Relaxed structures: TlInSeBr6

In TlInSeBr6, every Br atom was replaced by Cl or I. Each began in the structure of TlInSeBr6, and the atoms and the lattice relaxed within its symmetry.

TlInSeBr6 (I-4), relaxed in r2SCAN (our DFT code):
{"group": "I-4", "cell": {"a": 7.272, "c": 10.762}, "sites": [["Br", "4e", 0, 0, 0.2408], ["Br", "8g", 0.21, 0.2867, 0.0006], ["In", "2c", 0, 0.5, 0.25], ["Se", "2a", 0, 0, 0], ["Tl", "2d", 0, 0.5, 0.75]]}

TlInSeBr6 (I-4), relaxed in TM (VASP):
{"group": "I-4", "cell": {"a": 7.182, "c": 10.418}, "sites": [["Br", "4e", 0, 0, 0.2467], ["Br", "8g", 0.2233, 0.7256, 0.4995], ["In", "2c", 0, 0.5, 0.25], ["Se", "2a", 0, 0, 0], ["Tl", "2d", 0, 0.5, 0.75]]}

TlInSeCl6 (I-4), relaxed in PBEsol (our DFT code):
{"group": "I-4", "cell": {"a": 6.888, "c": 9.741}, "sites": [["Cl", "4e", 0, 0, 0.2462], ["Cl", "8g", 0.2424, 0.2501, 0.0001], ["In", "2c", 0, 0.5, 0.25], ["Se", "2a", 0, 0, 0], ["Tl", "2d", 0, 0.5, 0.75]]}

TlInSeCl6 (I-4), relaxed in TM (VASP):
{"group": "I-4", "cell": {"a": 6.88, "c": 9.723}, "sites": [["Cl", "4e", 0, 0, 0.2471], ["Cl", "8g", 0.2467, 0.2474, 0], ["In", "2c", 0, 0.5, 0.25], ["Se", "2a", 0, 0, 0], ["Tl", "2d", 0, 0.5, 0.75]]}

TlInSeI6 (I-4), unstable to distortion according to a learned potential, relaxed in PBEsol (our DFT code):
{"group": "I-4", "cell": {"a": 7.417, "c": 11.722}, "sites": [["I", "4e", 0, 0, 0.2389], ["I", "8g", 0.1804, 0.7022, 0.4993], ["In", "2c", 0, 0.5, 0.25], ["Se", "2a", 0, 0, 0], ["Tl", "2d", 0, 0.5, 0.75]]}

TlInSeI6 (I-4), unstable to distortion according to a learned potential, relaxed in TM (VASP):
{"group": "I-4", "cell": {"a": 7.536, "c": 11.67}, "sites": [["I", "4e", 0, 0, 0.2401], ["I", "8g", 0.1899, 0.7034, 0.4992], ["In", "2c", 0, 0.5, 0.25], ["Se", "2a", 0, 0, 0], ["Tl", "2d", 0, 0.5, 0.75]]}

TlInSeCl6 (I-4), held on the lattice of TlInSeBr6, relaxed in r2SCAN (our DFT code):
{"group": "I-4", "cell": {"a": 7.271, "c": 10.763}, "sites": [["Cl", "4e", 0, 0, 0.2264], ["Cl", "8g", 0.1872, 0.2767, 0.0004], ["In", "2c", 0, 0.5, 0.25], ["Se", "2a", 0, 0, 0], ["Tl", "2d", 0, 0.5, 0.75]]}

TlInSeCl6 (I-4), held on the lattice of TlInSeBr6, relaxed in PBEsol (our DFT code):
{"group": "I-4", "cell": {"a": 7.075, "c": 10.643}, "sites": [["Cl", "4e", 0, 0, 0.2276], ["Cl", "8g", 0.187, 0.285, 0.0007], ["In", "2c", 0, 0.5, 0.25], ["Se", "2a", 0, 0, 0], ["Tl", "2d", 0, 0.5, 0.75]]}

TlInSeCl6 (I-4), held on the lattice of TlInSeBr6, relaxed in TM (VASP):
{"group": "I-4", "cell": {"a": 7.182, "c": 10.42}, "sites": [["Cl", "4e", 0, 0, 0.2331], ["Cl", "8g", 0.2169, 0.2585, 0.0003], ["In", "2c", 0, 0.5, 0.25], ["Se", "2a", 0, 0, 0], ["Tl", "2d", 0, 0.5, 0.75]]}
